Relaxed structures from a DFT study of an adlayer of atomic O on Mo/N-terminated β-Mo2N(001)

They can include metastable forms and reference structures, such as a clean host or a free molecule. Learned potentials proposed many of the starting structures, and made any amorphous part.

A slab (Mo72N36O6), relaxed in rev-vdW-DF2 with the first 72 atoms held:
114
Lattice="12.0037 0 0 -3.0009 9.0027 0 0 0 25" pbc="T T F"
Mo 1.511 1.5 6
Mo 7.512 1.5 6
Mo -1.49 4.501 6
Mo 4.511 4.501 6
Mo 1.51 7.502 6
Mo 7.512 7.502 6
N 0.01 0 6.094
N 6.012 0 6.094
N 3.011 3.001 6.094
N 9.013 3.001 6.094
N 0.01 6.002 6.094
N 6.012 6.002 6.094
Mo 4.511 1.5 6.188
Mo 10.513 1.5 6.188
Mo 1.511 4.501 6.188
Mo 7.512 4.501 6.188
Mo -1.49 7.502 6.188
Mo 4.511 7.502 6.188
Mo 3.011 0 7.997
Mo 9.013 0 7.997
Mo 0.01 3.001 7.997
Mo 6.012 3.001 7.997
Mo 3.011 6.002 7.997
Mo 9.013 6.002 7.997
N 1.511 1.5 8.091
N 7.512 1.5 8.091
N -1.49 4.501 8.091
N 4.511 4.501 8.091
N 1.51 7.502 8.091
N 7.512 7.502 8.091
Mo 0.01 0 8.185
Mo 6.012 0 8.185
Mo 3.011 3.001 8.185
Mo 9.013 3.001 8.185
Mo 0.01 6.002 8.185
Mo 6.012 6.002 8.185
Mo 4.511 1.5 9.993
Mo 10.513 1.5 9.993
Mo 1.511 4.501 9.993
Mo 7.512 4.501 9.993
Mo -1.49 7.502 9.993
Mo 4.511 7.502 9.993
N 3.011 0 10.088
N 9.013 0 10.088
N 0.01 3.001 10.088
N 6.012 3.001 10.088
N 3.011 6.002 10.088
N 9.013 6.002 10.088
Mo 1.511 1.5 10.182
Mo 7.512 1.5 10.182
Mo -1.49 4.501 10.182
Mo 4.511 4.501 10.182
Mo 1.51 7.502 10.182
Mo 7.512 7.502 10.182
Mo 0.01 0 11.99
Mo 6.012 0 11.99
Mo 3.011 3.001 11.99
Mo 9.013 3.001 11.99
Mo 0.01 6.002 11.99
Mo 6.012 6.002 11.99
N 4.511 1.5 12.084
N 10.513 1.5 12.084
N 1.511 4.501 12.084
N 7.512 4.501 12.084
N -1.49 7.502 12.084
N 4.511 7.502 12.084
Mo 3.011 0 12.178
Mo 9.013 0 12.178
Mo 0.01 3.001 12.178
Mo 6.012 3.001 12.178
Mo 3.011 6.002 12.178
Mo 9.013 6.002 12.178
N 2.983 3.028 14.047
N 8.985 3.028 14.047
N 5.987 0.029 14.09
N 11.989 0.029 14.09
Mo 1.5 1.46 14.1
Mo 7.501 1.46 14.1
N -0.028 6.013 14.068
N 5.974 6.013 14.068
Mo 1.5 7.534 14.083
Mo 7.501 7.534 14.083
Mo 4.385 1.459 14.188
Mo 10.387 1.459 14.188
Mo -1.486 4.481 14.203
Mo 4.516 4.481 14.203
Mo 1.523 4.567 14.16
Mo 7.525 4.567 14.16
Mo -1.471 7.529 14.284
Mo 4.531 7.529 14.284
Mo 3.004 6.026 15.923
Mo 9.006 6.026 15.923
Mo 2.781 3.26 16.036
Mo 8.782 3.26 16.035
Mo 0.009 8.949 15.996
Mo 6.011 8.949 15.996
Mo 0.071 3.048 16.09
Mo 6.073 3.048 16.09
Mo 0.166 5.832 16.069
Mo 6.168 5.832 16.069
N 1.593 1.477 16.233
N 7.595 1.477 16.233
N 1.554 7.498 16.217
N 7.556 7.498 16.217
O 4.913 1.264 16.257
O 10.915 1.264 16.257
N 4.463 4.545 16.346
N 10.465 4.545 16.346
Mo -2.671 8.786 16.544
Mo 3.331 8.786 16.544
O 1.191 4.196 17.231
O 7.193 4.197 17.231
O -2.367 8.414 18.174
O 3.634 8.412 18.174

A slab (Mo72N36O6), relaxed in rev-vdW-DF2 with the first 72 atoms held:
114
Lattice="12.0037 0 0 -3.0009 9.0027 0 0 0 25" pbc="T T F"
Mo 1.511 1.5 6
Mo 7.512 1.5 6
Mo -1.49 4.501 6
Mo 4.511 4.501 6
Mo 1.51 7.502 6
Mo 7.512 7.502 6
N 0.01 0 6.094
N 6.012 0 6.094
N 3.011 3.001 6.094
N 9.013 3.001 6.094
N 0.01 6.002 6.094
N 6.012 6.002 6.094
Mo 4.511 1.5 6.188
Mo 10.513 1.5 6.188
Mo 1.511 4.501 6.188
Mo 7.512 4.501 6.188
Mo -1.49 7.502 6.188
Mo 4.511 7.502 6.188
Mo 3.011 0 7.997
Mo 9.013 0 7.997
Mo 0.01 3.001 7.997
Mo 6.012 3.001 7.997
Mo 3.011 6.002 7.997
Mo 9.013 6.002 7.997
N 1.511 1.5 8.091
N 7.512 1.5 8.091
N -1.49 4.501 8.091
N 4.511 4.501 8.091
N 1.51 7.502 8.091
N 7.512 7.502 8.091
Mo 0.01 0 8.185
Mo 6.012 0 8.185
Mo 3.011 3.001 8.185
Mo 9.013 3.001 8.185
Mo 0.01 6.002 8.185
Mo 6.012 6.002 8.185
Mo 4.511 1.5 9.993
Mo 10.513 1.5 9.993
Mo 1.511 4.501 9.993
Mo 7.512 4.501 9.993
Mo -1.49 7.502 9.993
Mo 4.511 7.502 9.993
N 3.011 0 10.088
N 9.013 0 10.088
N 0.01 3.001 10.088
N 6.012 3.001 10.088
N 3.011 6.002 10.088
N 9.013 6.002 10.088
Mo 1.511 1.5 10.182
Mo 7.512 1.5 10.182
Mo -1.49 4.501 10.182
Mo 4.511 4.501 10.182
Mo 1.51 7.502 10.182
Mo 7.512 7.502 10.182
Mo 0.01 0 11.99
Mo 6.012 0 11.99
Mo 3.011 3.001 11.99
Mo 9.013 3.001 11.99
Mo 0.01 6.002 11.99
Mo 6.012 6.002 11.99
N 4.511 1.5 12.084
N 10.513 1.5 12.084
N 1.511 4.501 12.084
N 7.512 4.501 12.084
N -1.49 7.502 12.084
N 4.511 7.502 12.084
Mo 3.011 0 12.178
Mo 9.013 0 12.178
Mo 0.01 3.001 12.178
Mo 6.012 3.001 12.178
Mo 3.011 6.002 12.178
Mo 9.013 6.002 12.178
Mo 1.523 1.496 14.04
Mo 7.525 1.496 14.042
N 3.059 2.989 14.063
N 9.062 2.989 14.062
N 0.055 5.964 14.072
N 6.057 5.964 14.072
N -2.941 8.967 14.137
N 3.062 8.967 14.136
Mo 4.509 1.509 14.244
Mo 10.511 1.509 14.245
Mo -1.487 4.512 14.23
Mo 1.577 4.506 14.155
Mo 4.515 4.512 14.231
Mo 7.578 4.505 14.155
Mo -1.337 7.518 14.186
Mo 1.569 7.502 14.171
Mo 4.665 7.518 14.185
Mo 7.571 7.501 14.17
Mo 3.034 0.066 15.96
Mo 9.036 0.066 15.96
Mo -0.045 2.876 16.043
Mo 5.956 2.875 16.044
N 1.573 1.519 16.137
N 7.573 1.518 16.14
Mo 2.851 3.218 16.07
Mo 8.851 3.217 16.07
Mo 0.279 5.697 16.065
Mo 6.282 5.698 16.065
Mo 2.971 5.964 16.151
Mo 8.973 5.964 16.151
Mo 5.674 0.183 16.263
Mo 11.676 0.184 16.265
O -1.874 7.7 16.267
O 4.128 7.699 16.266
N -1.437 4.485 16.378
N 4.566 4.487 16.378
N 1.385 7.492 16.351
N 7.387 7.493 16.35
O 1.851 4.78 17.266
O 7.853 4.781 17.266
O 5.304 1.548 17.499
O 11.313 1.549 17.501

A slab (Mo72N36O8), relaxed in rev-vdW-DF2 with the first 72 atoms held:
116
Lattice="12.0037 0 0 -3.0009 9.0027 0 0 0 25" pbc="T T F"
Mo 1.511 1.5 6
Mo 7.512 1.5 6
Mo -1.49 4.501 6
Mo 4.511 4.501 6
Mo 1.51 7.502 6
Mo 7.512 7.502 6
N 0.01 0 6.094
N 6.012 0 6.094
N 3.011 3.001 6.094
N 9.013 3.001 6.094
N 0.01 6.002 6.094
N 6.012 6.002 6.094
Mo 4.511 1.5 6.188
Mo 10.513 1.5 6.188
Mo 1.511 4.501 6.188
Mo 7.512 4.501 6.188
Mo -1.49 7.502 6.188
Mo 4.511 7.502 6.188
Mo 3.011 0 7.997
Mo 9.013 0 7.997
Mo 0.01 3.001 7.997
Mo 6.012 3.001 7.997
Mo 3.011 6.002 7.997
Mo 9.013 6.002 7.997
N 1.511 1.5 8.091
N 7.512 1.5 8.091
N -1.49 4.501 8.091
N 4.511 4.501 8.091
N 1.51 7.502 8.091
N 7.512 7.502 8.091
Mo 0.01 0 8.185
Mo 6.012 0 8.185
Mo 3.011 3.001 8.185
Mo 9.013 3.001 8.185
Mo 0.01 6.002 8.185
Mo 6.012 6.002 8.185
Mo 4.511 1.5 9.993
Mo 10.513 1.5 9.993
Mo 1.511 4.501 9.993
Mo 7.512 4.501 9.993
Mo -1.49 7.502 9.993
Mo 4.511 7.502 9.993
N 3.011 0 10.088
N 9.013 0 10.088
N 0.01 3.001 10.088
N 6.012 3.001 10.088
N 3.011 6.002 10.088
N 9.013 6.002 10.088
Mo 1.511 1.5 10.182
Mo 7.512 1.5 10.182
Mo -1.49 4.501 10.182
Mo 4.511 4.501 10.182
Mo 1.51 7.502 10.182
Mo 7.512 7.502 10.182
Mo 0.01 0 11.99
Mo 6.012 0 11.99
Mo 3.011 3.001 11.99
Mo 9.013 3.001 11.99
Mo 0.01 6.002 11.99
Mo 6.012 6.002 11.99
N 4.511 1.5 12.084
N 10.513 1.5 12.084
N 1.511 4.501 12.084
N 7.512 4.501 12.084
N -1.49 7.502 12.084
N 4.511 7.502 12.084
Mo 3.011 0 12.178
Mo 9.013 0 12.178
Mo 0.01 3.001 12.178
Mo 6.012 3.001 12.178
Mo 3.011 6.002 12.178
Mo 9.013 6.002 12.178
N 3.016 3.031 14.045
N 9.017 3.031 14.045
N 0.006 0.008 14.149
N 6.007 0.008 14.149
N -0.016 6.046 14.117
N 5.987 6.046 14.117
Mo -1.446 7.618 14.072
Mo 4.556 7.618 14.072
Mo 1.518 1.49 14.152
Mo 4.505 1.499 14.219
Mo 7.52 1.49 14.152
Mo 10.507 1.5 14.219
Mo -1.463 4.527 14.221
Mo 1.516 4.548 14.162
Mo 4.539 4.527 14.222
Mo 7.518 4.549 14.162
Mo 1.518 7.527 14.186
Mo 7.521 7.528 14.183
Mo 0.007 2.988 15.988
Mo 6.009 2.987 15.988
Mo 2.738 3.214 16.035
Mo 8.74 3.214 16.035
Mo 2.99 0.028 16.099
Mo 8.992 0.027 16.098
Mo 2.965 5.897 16.102
Mo 8.967 5.897 16.102
Mo 0.29 5.711 16.168
Mo 6.291 5.708 16.169
O -1.449 7.409 16.216
O 4.553 7.409 16.216
N 1.465 1.468 16.292
N 7.467 1.468 16.292
N 1.594 7.555 16.311
N 7.595 7.555 16.309
O 4.793 1.135 16.354
O 10.794 1.134 16.354
N -1.452 4.442 16.379
N 4.549 4.441 16.38
Mo -2.769 8.825 16.983
Mo 3.233 8.826 16.984
O 1.785 4.767 17.274
O 7.786 4.767 17.274
O -2.8 8.862 18.656
O 3.204 8.864 18.657

A slab (Mo72N36O8), relaxed in rev-vdW-DF2 with the first 72 atoms held:
116
Lattice="12.0037 0 0 -3.0009 9.0027 0 0 0 25" pbc="T T F"
Mo 1.511 1.5 6
Mo 7.512 1.5 6
Mo -1.49 4.501 6
Mo 4.511 4.501 6
Mo 1.51 7.502 6
Mo 7.512 7.502 6
N 0.01 0 6.094
N 6.012 0 6.094
N 3.011 3.001 6.094
N 9.013 3.001 6.094
N 0.01 6.002 6.094
N 6.012 6.002 6.094
Mo 4.511 1.5 6.188
Mo 10.513 1.5 6.188
Mo 1.511 4.501 6.188
Mo 7.512 4.501 6.188
Mo -1.49 7.502 6.188
Mo 4.511 7.502 6.188
Mo 3.011 0 7.997
Mo 9.013 0 7.997
Mo 0.01 3.001 7.997
Mo 6.012 3.001 7.997
Mo 3.011 6.002 7.997
Mo 9.013 6.002 7.997
N 1.511 1.5 8.091
N 7.512 1.5 8.091
N -1.49 4.501 8.091
N 4.511 4.501 8.091
N 1.51 7.502 8.091
N 7.512 7.502 8.091
Mo 0.01 0 8.185
Mo 6.012 0 8.185
Mo 3.011 3.001 8.185
Mo 9.013 3.001 8.185
Mo 0.01 6.002 8.185
Mo 6.012 6.002 8.185
Mo 4.511 1.5 9.993
Mo 10.513 1.5 9.993
Mo 1.511 4.501 9.993
Mo 7.512 4.501 9.993
Mo -1.49 7.502 9.993
Mo 4.511 7.502 9.993
N 3.011 0 10.088
N 9.013 0 10.088
N 0.01 3.001 10.088
N 6.012 3.001 10.088
N 3.011 6.002 10.088
N 9.013 6.002 10.088
Mo 1.511 1.5 10.182
Mo 7.512 1.5 10.182
Mo -1.49 4.501 10.182
Mo 4.511 4.501 10.182
Mo 1.51 7.502 10.182
Mo 7.512 7.502 10.182
Mo 0.01 0 11.99
Mo 6.012 0 11.99
Mo 3.011 3.001 11.99
Mo 9.013 3.001 11.99
Mo 0.01 6.002 11.99
Mo 6.012 6.002 11.99
N 4.511 1.5 12.084
N 10.513 1.5 12.084
N 1.511 4.501 12.084
N 7.512 4.501 12.084
N -1.49 7.502 12.084
N 4.511 7.502 12.084
Mo 3.011 0 12.178
Mo 9.013 0 12.178
Mo 0.01 3.001 12.178
Mo 6.012 3.001 12.178
Mo 3.011 6.002 12.178
Mo 9.013 6.002 12.178
Mo 7.512 1.505 13.996
N 2.982 3.023 14.042
N -0.006 6.005 14.041
N -2.96 8.987 14.04
N 5.966 0.042 14.09
N 9.031 2.973 14.095
Mo 4.544 4.511 14.101
Mo 10.509 4.458 14.055
N 6.008 6.016 14.109
Mo 1.476 7.538 14.149
Mo 7.467 7.523 14.101
Mo 10.468 1.394 14.157
Mo 1.517 1.495 14.208
Mo 4.514 1.581 14.169
Mo 1.465 4.504 14.154
Mo -1.44 7.492 14.188
Mo 4.516 7.542 14.208
Mo 7.511 4.486 14.288
Mo 3.048 6.031 15.926
Mo 9.044 5.976 15.901
Mo 6.037 3.063 15.987
Mo 2.738 3.284 16.038
Mo 0.223 5.851 16.049
Mo 5.978 8.997 16.035
N 7.511 1.529 16.109
Mo 0.04 3.086 16.095
Mo -2.723 8.813 16.073
O 4.724 1.173 16.247
O 10.24 1.782 16.226
N 4.537 4.508 16.243
N 10.472 4.533 16.181
N 7.571 7.487 16.22
Mo -0.071 8.882 16.198
N 1.544 1.532 16.314
O 4.914 7.215 16.309
N 1.552 7.471 16.291
Mo 3.256 8.812 16.488
Mo 8.764 3.224 16.586
Mo 6.338 5.73 16.619
O 1.148 4.247 17.244
O -1.364 8.087 17.399
O 3.436 8.743 18.18
O 8.603 3.349 18.258
O 6.532 5.543 18.282

A slab (Mo72N36O8), relaxed in rev-vdW-DF2 with the first 72 atoms held:
116
Lattice="12.0037 0 0 -3.0009 9.0027 0 0 0 25" pbc="T T F"
Mo 1.511 1.5 6
Mo 7.512 1.5 6
Mo -1.49 4.501 6
Mo 4.511 4.501 6
Mo 1.51 7.502 6
Mo 7.512 7.502 6
N 0.01 0 6.094
N 6.012 0 6.094
N 3.011 3.001 6.094
N 9.013 3.001 6.094
N 0.01 6.002 6.094
N 6.012 6.002 6.094
Mo 4.511 1.5 6.188
Mo 10.513 1.5 6.188
Mo 1.511 4.501 6.188
Mo 7.512 4.501 6.188
Mo -1.49 7.502 6.188
Mo 4.511 7.502 6.188
Mo 3.011 0 7.997
Mo 9.013 0 7.997
Mo 0.01 3.001 7.997
Mo 6.012 3.001 7.997
Mo 3.011 6.002 7.997
Mo 9.013 6.002 7.997
N 1.511 1.5 8.091
N 7.512 1.5 8.091
N -1.49 4.501 8.091
N 4.511 4.501 8.091
N 1.51 7.502 8.091
N 7.512 7.502 8.091
Mo 0.01 0 8.185
Mo 6.012 0 8.185
Mo 3.011 3.001 8.185
Mo 9.013 3.001 8.185
Mo 0.01 6.002 8.185
Mo 6.012 6.002 8.185
Mo 4.511 1.5 9.993
Mo 10.513 1.5 9.993
Mo 1.511 4.501 9.993
Mo 7.512 4.501 9.993
Mo -1.49 7.502 9.993
Mo 4.511 7.502 9.993
N 3.011 0 10.088
N 9.013 0 10.088
N 0.01 3.001 10.088
N 6.012 3.001 10.088
N 3.011 6.002 10.088
N 9.013 6.002 10.088
Mo 1.511 1.5 10.182
Mo 7.512 1.5 10.182
Mo -1.49 4.501 10.182
Mo 4.511 4.501 10.182
Mo 1.51 7.502 10.182
Mo 7.512 7.502 10.182
Mo 0.01 0 11.99
Mo 6.012 0 11.99
Mo 3.011 3.001 11.99
Mo 9.013 3.001 11.99
Mo 0.01 6.002 11.99
Mo 6.012 6.002 11.99
N 4.511 1.5 12.084
N 10.513 1.5 12.084
N 1.511 4.501 12.084
N 7.512 4.501 12.084
N -1.49 7.502 12.084
N 4.511 7.502 12.084
Mo 3.011 0 12.178
Mo 9.013 0 12.178
Mo 0.01 3.001 12.178
Mo 6.012 3.001 12.178
Mo 3.011 6.002 12.178
Mo 9.013 6.002 12.178
N 0.012 0.032 14.038
N 9.044 2.998 14.033
Mo 4.516 4.52 13.99
N 5.989 0.023 14.108
Mo 1.506 1.538 14.089
Mo 7.471 1.533 14.126
N 2.971 3.053 14.09
Mo 1.528 4.592 14.143
N -0.012 6.036 14.066
N 6.021 5.985 14.101
Mo 1.535 7.524 14.1
Mo 7.507 7.492 14.108
Mo 10.553 1.487 14.193
Mo 4.563 1.61 14.166
Mo -1.462 4.508 14.196
Mo 7.533 4.476 14.209
Mo -1.505 7.541 14.153
Mo 4.513 7.499 14.287
Mo 6.05 8.97 15.908
Mo 9.224 2.79 16.044
Mo 5.918 2.943 16.036
Mo 3.023 6.036 15.999
Mo 8.954 6.013 15.958
Mo -2.861 8.785 16.04
N 4.481 4.489 16.116
Mo -0.333 6.232 16.062
Mo -0.026 8.961 16.06
N 7.535 1.45 16.239
N 1.462 1.507 16.202
Mo -0.114 2.931 16.192
O 1.709 4.196 16.237
N 1.523 7.451 16.233
O 4.798 1.129 16.253
N 10.419 4.564 16.315
O 7.113 4.701 16.283
N 7.443 7.485 16.25
Mo 3.204 2.79 16.481
Mo 5.699 6.191 16.596
Mo 3.279 8.694 16.605
O -1.185 7.855 17.208
O 10.661 2.117 17.384
O 3.354 2.695 18.173
O 5.508 6.334 18.264
O 3.469 8.524 18.271

A slab (Mo72N36O8), relaxed in rev-vdW-DF2 with the first 72 atoms held:
116
Lattice="12.0037 0 0 -3.0009 9.0027 0 0 0 25" pbc="T T F"
Mo 1.511 1.5 6
Mo 7.512 1.5 6
Mo -1.49 4.501 6
Mo 4.511 4.501 6
Mo 1.51 7.502 6
Mo 7.512 7.502 6
N 0.01 0 6.094
N 6.012 0 6.094
N 3.011 3.001 6.094
N 9.013 3.001 6.094
N 0.01 6.002 6.094
N 6.012 6.002 6.094
Mo 4.511 1.5 6.188
Mo 10.513 1.5 6.188
Mo 1.511 4.501 6.188
Mo 7.512 4.501 6.188
Mo -1.49 7.502 6.188
Mo 4.511 7.502 6.188
Mo 3.011 0 7.997
Mo 9.013 0 7.997
Mo 0.01 3.001 7.997
Mo 6.012 3.001 7.997
Mo 3.011 6.002 7.997
Mo 9.013 6.002 7.997
N 1.511 1.5 8.091
N 7.512 1.5 8.091
N -1.49 4.501 8.091
N 4.511 4.501 8.091
N 1.51 7.502 8.091
N 7.512 7.502 8.091
Mo 0.01 0 8.185
Mo 6.012 0 8.185
Mo 3.011 3.001 8.185
Mo 9.013 3.001 8.185
Mo 0.01 6.002 8.185
Mo 6.012 6.002 8.185
Mo 4.511 1.5 9.993
Mo 10.513 1.5 9.993
Mo 1.511 4.501 9.993
Mo 7.512 4.501 9.993
Mo -1.49 7.502 9.993
Mo 4.511 7.502 9.993
N 3.011 0 10.088
N 9.013 0 10.088
N 0.01 3.001 10.088
N 6.012 3.001 10.088
N 3.011 6.002 10.088
N 9.013 6.002 10.088
Mo 1.511 1.5 10.182
Mo 7.512 1.5 10.182
Mo -1.49 4.501 10.182
Mo 4.511 4.501 10.182
Mo 1.51 7.502 10.182
Mo 7.512 7.502 10.182
Mo 0.01 0 11.99
Mo 6.012 0 11.99
Mo 3.011 3.001 11.99
Mo 9.013 3.001 11.99
Mo 0.01 6.002 11.99
Mo 6.012 6.002 11.99
N 4.511 1.5 12.084
N 10.513 1.5 12.084
N 1.511 4.501 12.084
N 7.512 4.501 12.084
N -1.49 7.502 12.084
N 4.511 7.502 12.084
Mo 3.011 0 12.178
Mo 9.013 0 12.178
Mo 0.01 3.001 12.178
Mo 6.012 3.001 12.178
Mo 3.011 6.002 12.178
Mo 9.013 6.002 12.178
Mo 7.518 1.519 13.99
N 0.012 6.033 14.039
N -2.959 9.001 14.033
N 5.972 0.052 14.089
Mo 4.528 1.591 14.143
N 2.989 3.036 14.066
N 9.022 2.984 14.101
Mo -1.496 4.491 14.105
Mo 4.536 4.524 14.1
N 5.99 6.026 14.108
Mo 1.504 7.542 14.092
Mo 7.472 7.535 14.125
Mo 1.538 1.508 14.197
Mo 10.535 1.476 14.208
Mo 1.491 4.536 14.154
Mo -1.451 7.487 14.193
Mo 4.563 7.611 14.166
Mo 7.513 4.498 14.287
Mo 9.05 5.97 15.908
Mo -0.049 3.011 15.959
Mo 6.024 3.036 15.998
Mo 0.142 5.786 16.041
Mo -2.777 8.793 16.044
Mo 5.916 8.944 16.037
N 7.482 1.489 16.117
Mo 2.668 3.232 16.064
Mo 2.975 5.959 16.059
O 4.711 1.196 16.236
N 4.525 4.45 16.233
N 10.446 4.485 16.246
N 1.464 7.509 16.204
N 7.534 7.452 16.237
Mo -0.112 8.933 16.192
N 1.419 1.563 16.317
O 10.114 1.699 16.282
O 4.797 7.132 16.254
Mo 3.203 8.793 16.482
Mo 8.7 3.19 16.596
Mo 6.28 5.694 16.607
O 1.817 4.856 17.21
O -1.34 8.116 17.384
O 3.352 8.699 18.174
O 8.512 3.334 18.264
O 6.47 5.526 18.274

A slab (Mo72N36O10), relaxed in rev-vdW-DF2 with the first 72 atoms held:
118
Lattice="12.0037 0 0 -3.0009 9.0027 0 0 0 25" pbc="T T F"
Mo 1.511 1.5 6
Mo 7.512 1.5 6
Mo -1.49 4.501 6
Mo 4.511 4.501 6
Mo 1.51 7.502 6
Mo 7.512 7.502 6
N 0.01 0 6.094
N 6.012 0 6.094
N 3.011 3.001 6.094
N 9.013 3.001 6.094
N 0.01 6.002 6.094
N 6.012 6.002 6.094
Mo 4.511 1.5 6.188
Mo 10.513 1.5 6.188
Mo 1.511 4.501 6.188
Mo 7.512 4.501 6.188
Mo -1.49 7.502 6.188
Mo 4.511 7.502 6.188
Mo 3.011 0 7.997
Mo 9.013 0 7.997
Mo 0.01 3.001 7.997
Mo 6.012 3.001 7.997
Mo 3.011 6.002 7.997
Mo 9.013 6.002 7.997
N 1.511 1.5 8.091
N 7.512 1.5 8.091
N -1.49 4.501 8.091
N 4.511 4.501 8.091
N 1.51 7.502 8.091
N 7.512 7.502 8.091
Mo 0.01 0 8.185
Mo 6.012 0 8.185
Mo 3.011 3.001 8.185
Mo 9.013 3.001 8.185
Mo 0.01 6.002 8.185
Mo 6.012 6.002 8.185
Mo 4.511 1.5 9.993
Mo 10.513 1.5 9.993
Mo 1.511 4.501 9.993
Mo 7.512 4.501 9.993
Mo -1.49 7.502 9.993
Mo 4.511 7.502 9.993
N 3.011 0 10.088
N 9.013 0 10.088
N 0.01 3.001 10.088
N 6.012 3.001 10.088
N 3.011 6.002 10.088
N 9.013 6.002 10.088
Mo 1.511 1.5 10.182
Mo 7.512 1.5 10.182
Mo -1.49 4.501 10.182
Mo 4.511 4.501 10.182
Mo 1.51 7.502 10.182
Mo 7.512 7.502 10.182
Mo 0.01 0 11.99
Mo 6.012 0 11.99
Mo 3.011 3.001 11.99
Mo 9.013 3.001 11.99
Mo 0.01 6.002 11.99
Mo 6.012 6.002 11.99
N 4.511 1.5 12.084
N 10.513 1.5 12.084
N 1.511 4.501 12.084
N 7.512 4.501 12.084
N -1.49 7.502 12.084
N 4.511 7.502 12.084
Mo 3.011 0 12.178
Mo 9.013 0 12.178
Mo 0.01 3.001 12.178
Mo 6.012 3.001 12.178
Mo 3.011 6.002 12.178
Mo 9.013 6.002 12.178
Mo 1.53 1.502 13.997
Mo 7.533 1.502 13.996
Mo -1.477 4.522 13.985
Mo 4.523 4.524 13.985
Mo 1.462 7.527 13.999
Mo 7.465 7.527 13.998
N 5.963 0.063 14.095
N 11.965 0.063 14.095
Mo 4.401 1.464 14.09
Mo 10.405 1.466 14.091
N 3.011 3.022 14.149
N 9.013 3.022 14.149
N -0.019 6.038 14.103
N 5.983 6.038 14.103
Mo 1.499 4.499 14.241
Mo 7.5 4.499 14.241
Mo -1.494 7.593 14.162
Mo 4.508 7.593 14.161
Mo 0.094 3.108 15.938
Mo 6.096 3.109 15.936
Mo 2.942 5.945 15.92
Mo 8.944 5.945 15.92
Mo -0.106 8.968 16.024
Mo 5.897 8.969 16.024
N 1.564 1.572 16.13
N 7.565 1.573 16.129
N -1.475 4.499 16.107
N 4.527 4.5 16.106
N 1.523 7.481 16.103
N 7.525 7.482 16.103
O 4.593 1.353 16.187
O 10.599 1.353 16.189
O -1.231 7.245 16.283
O 4.772 7.247 16.283
Mo -2.784 8.911 16.436
Mo 3.217 8.911 16.435
Mo 2.775 3.288 16.561
Mo 8.776 3.288 16.561
Mo 0.277 5.745 16.593
Mo 6.279 5.746 16.593
O -2.801 8.792 18.129
O 3.2 8.792 18.128
O 2.758 3.332 18.248
O 8.76 3.331 18.248
O 0.404 5.631 18.268
O 6.406 5.631 18.267

A slab (Mo72N36O10), relaxed in rev-vdW-DF2 with the first 72 atoms held:
118
Lattice="12.0037 0 0 -3.0009 9.0027 0 0 0 25" pbc="T T F"
Mo 1.511 1.5 6
Mo 7.512 1.5 6
Mo -1.49 4.501 6
Mo 4.511 4.501 6
Mo 1.51 7.502 6
Mo 7.512 7.502 6
N 0.01 0 6.094
N 6.012 0 6.094
N 3.011 3.001 6.094
N 9.013 3.001 6.094
N 0.01 6.002 6.094
N 6.012 6.002 6.094
Mo 4.511 1.5 6.188
Mo 10.513 1.5 6.188
Mo 1.511 4.501 6.188
Mo 7.512 4.501 6.188
Mo -1.49 7.502 6.188
Mo 4.511 7.502 6.188
Mo 3.011 0 7.997
Mo 9.013 0 7.997
Mo 0.01 3.001 7.997
Mo 6.012 3.001 7.997
Mo 3.011 6.002 7.997
Mo 9.013 6.002 7.997
N 1.511 1.5 8.091
N 7.512 1.5 8.091
N -1.49 4.501 8.091
N 4.511 4.501 8.091
N 1.51 7.502 8.091
N 7.512 7.502 8.091
Mo 0.01 0 8.185
Mo 6.012 0 8.185
Mo 3.011 3.001 8.185
Mo 9.013 3.001 8.185
Mo 0.01 6.002 8.185
Mo 6.012 6.002 8.185
Mo 4.511 1.5 9.993
Mo 10.513 1.5 9.993
Mo 1.511 4.501 9.993
Mo 7.512 4.501 9.993
Mo -1.49 7.502 9.993
Mo 4.511 7.502 9.993
N 3.011 0 10.088
N 9.013 0 10.088
N 0.01 3.001 10.088
N 6.012 3.001 10.088
N 3.011 6.002 10.088
N 9.013 6.002 10.088
Mo 1.511 1.5 10.182
Mo 7.512 1.5 10.182
Mo -1.49 4.501 10.182
Mo 4.511 4.501 10.182
Mo 1.51 7.502 10.182
Mo 7.512 7.502 10.182
Mo 0.01 0 11.99
Mo 6.012 0 11.99
Mo 3.011 3.001 11.99
Mo 9.013 3.001 11.99
Mo 0.01 6.002 11.99
Mo 6.012 6.002 11.99
N 4.511 1.5 12.084
N 10.513 1.5 12.084
N 1.511 4.501 12.084
N 7.512 4.501 12.084
N -1.49 7.502 12.084
N 4.511 7.502 12.084
Mo 3.011 0 12.178
Mo 9.013 0 12.178
Mo 0.01 3.001 12.178
Mo 6.012 3.001 12.178
Mo 3.011 6.002 12.178
Mo 9.013 6.002 12.178
Mo 1.535 1.49 14.001
Mo 7.536 1.49 14.001
N 0.047 5.959 14.017
N 6.048 5.958 14.017
N 3.035 2.963 14.134
N 9.037 2.963 14.134
Mo 1.532 7.502 14.095
Mo 7.534 7.502 14.095
N -2.946 8.95 14.096
N 3.056 8.95 14.096
Mo 4.524 1.474 14.176
Mo 10.526 1.474 14.176
Mo 1.595 4.458 14.187
Mo 4.486 4.521 14.152
Mo 7.597 4.458 14.187
Mo 10.488 4.521 14.152
Mo -1.383 7.52 14.158
Mo 4.619 7.52 14.158
Mo 0.022 3.012 15.917
Mo 6.024 3.012 15.917
Mo 3.045 0.022 16.041
Mo 9.047 0.022 16.041
Mo 0.173 5.737 16.006
Mo 6.175 5.737 16.006
N 1.483 1.544 16.108
N 7.485 1.544 16.108
Mo 2.899 5.91 16.112
Mo 8.901 5.91 16.112
N 1.439 7.494 16.206
N 7.441 7.494 16.207
O -1.742 7.74 16.235
O 4.259 7.74 16.235
O 4.162 1.732 16.274
O 10.164 1.732 16.274
N 4.462 4.432 16.269
N 10.464 4.431 16.269
Mo 5.727 0.171 16.471
Mo 11.729 0.171 16.471
Mo 2.686 3.248 16.753
Mo 8.688 3.248 16.753
O 1.605 5.047 17.331
O 7.607 5.047 17.331
O 5.756 0.319 18.163
O 11.757 0.318 18.163
O 2.731 2.972 18.419
O 8.733 2.971 18.42
